Relaxed crystal structures

Zn2CrO4 (P4122), relaxed in r2SCAN:
{"group": "P4_122", "cell": {"a": 5.905, "c": 8.336}, "sites": [["Zn", "4a", 0, 0.2501, 0], ["Cr", "4b", 0.5, 0.2499, 0], ["Zn", "4c", 0.2512, 0.2512, 0.375], ["O", "8d", 0.971, 0.7293, 0.2512], ["O", "8d", 0.5168, 0.2705, 0.2338]]}

Sr4Zn2Ge (Pnma), relaxed in r2SCAN:
{"group": "Pnma", "cell": {"a": 18.575, "b": 4.807, "c": 10.086}, "sites": [["Sr", "4c", 0.1634, 0.25, 1.026], ["Sr", "4c", 0.4513, 0.25, 0.7477], ["Sr", "4c", 0.1876, 0.25, 0.4098], ["Sr", "4c", 0.3691, 0.25, 0.2024], ["Zn", "4c", 0.4877, 0.25, 0.4486], ["Zn", "4c", 0.0169, 0.25, 0.4676], ["Ge", "4c", 0.257, 0.25, 0.7187]]}

Zn2MoO4 (P4122), relaxed in r2SCAN:
{"group": "P4_122", "cell": {"a": 6.059, "c": 8.26}, "sites": [["Zn", "4a", 0, 0.2606, 0], ["Mo", "4b", 0.5, 0.2962, 0], ["Zn", "4c", 0.2125, 0.2125, 0.375], ["O", "8d", 0.9499, 0.731, 0.2563], ["O", "8d", 0.4835, 0.2563, 0.2501]]}

YNi4Zn2 (I4/mmm), relaxed in r2SCAN:
{"group": "I4/mmm", "cell": {"a": 6.19, "c": 4.918}, "sites": [["Y", "2a", 0, 0, 0], ["Zn", "4d", 0, 0.5, 0.25], ["Ni", "8h", 0.3081, 0.3081, 0]]}

Ba4Zn2O (P4/mmm), relaxed in r2SCAN:
{"group": "P4/mmm", "cell": {"a": 4.047, "c": 13.603}, "sites": [["O", "1a", 0, 0, 0], ["Ba", "1c", 0.5, 0.5, 0], ["Ba", "2g", 0, 0, 0.2075], ["Zn", "2h", 0.5, 0.5, 0.3401], ["Ba", "1b", 0, 0, 0.5]]}

Ba4Zn2O (P4/nmm), relaxed in r2SCAN:
{"group": "P4/nmm", "origin": 2, "cell": {"a": 4.061, "c": 27.989}, "sites": [["O", "2c", 0.25, 0.25, 0.0468], ["Ba", "2c", 0.25, 0.25, 0.9544], ["Ba", "2c", 0.25, 0.25, 0.1481], ["Zn", "2c", 0.25, 0.25, 0.788], ["Ba", "2c", 0.25, 0.25, 0.2894], ["Zn", "2c", 0.25, 0.25, 0.6342], ["Ba", "2c", 0.25, 0.25, 0.4323]]}

Ba4Zn2O (P4/nmm), relaxed in PBEsol:
{"group": "P4/nmm", "origin": 2, "cell": {"a": 3.991, "c": 27.185}, "sites": [["O", "2c", 0.25, 0.25, 0.0483], ["Ba", "2c", 0.25, 0.25, 0.9536], ["Ba", "2c", 0.25, 0.25, 0.1482], ["Zn", "2c", 0.25, 0.25, 0.7854], ["Ba", "2c", 0.25, 0.25, 0.2909], ["Zn", "2c", 0.25, 0.25, 0.6336], ["Ba", "2c", 0.25, 0.25, 0.4347]]}

Sr4Zn2O (P4/nmm), relaxed in r2SCAN:
{"group": "P4/nmm", "origin": 2, "cell": {"a": 3.844, "c": 26.668}, "sites": [["O", "2c", 0.25, 0.25, 0.0467], ["Sr", "2c", 0.25, 0.25, 0.9543], ["Sr", "2c", 0.25, 0.25, 0.148], ["Zn", "2c", 0.25, 0.25, 0.7868], ["Sr", "2c", 0.25, 0.25, 0.2905], ["Zn", "2c", 0.25, 0.25, 0.634], ["Sr", "2c", 0.25, 0.25, 0.4349]]}

Ba4Zn2O (P4/mmm), relaxed in r2SCAN:
{"group": "P4/mmm", "cell": {"a": 4.054, "c": 42.539}, "sites": [["O", "1a", 0, 0, 0], ["Ba", "1c", 0.5, 0.5, 0], ["O", "2h", 0.5, 0.5, 0.0635], ["Ba", "2g", 0, 0, 0.0616], ["Ba", "2h", 0.5, 0.5, 0.1289], ["Zn", "2g", 0, 0, 0.1711], ["Ba", "2h", 0.5, 0.5, 0.222], ["Zn", "2g", 0, 0, 0.2721], ["Ba", "2h", 0.5, 0.5, 0.3162], ["Ba", "2g", 0, 0, 0.406], ["Zn", "2h", 0.5, 0.5, 0.4504], ["Ba", "1b", 0, 0, 0.5]]}

Ba4Zn2O (I4/mmm), relaxed in r2SCAN:
{"group": "I4/mmm", "cell": {"a": 5.44, "c": 16.561}, "sites": [["Ba", "4c", 0, 0.5, 0], ["Ba", "4e", 0, 0, 0.1714], ["Zn", "4e", 0, 0, 0.3742], ["O", "2a", 0, 0, 0]]}

Ba4Zn2O (P4/nmm), relaxed in r2SCAN:
{"group": "P4/nmm", "origin": 2, "cell": {"a": 4.264, "c": 30.008}, "sites": [["O", "2a", 0.75, 0.25, 0], ["Ba", "2c", 0.25, 0.25, 0.0407], ["Ba", "2c", 0.25, 0.25, 0.8203], ["Zn", "2c", 0.25, 0.25, 0.238], ["Ba", "2c", 0.25, 0.25, 0.6911], ["Zn", "2c", 0.25, 0.25, 0.3788], ["Ba", "2c", 0.25, 0.25, 0.5613]]}
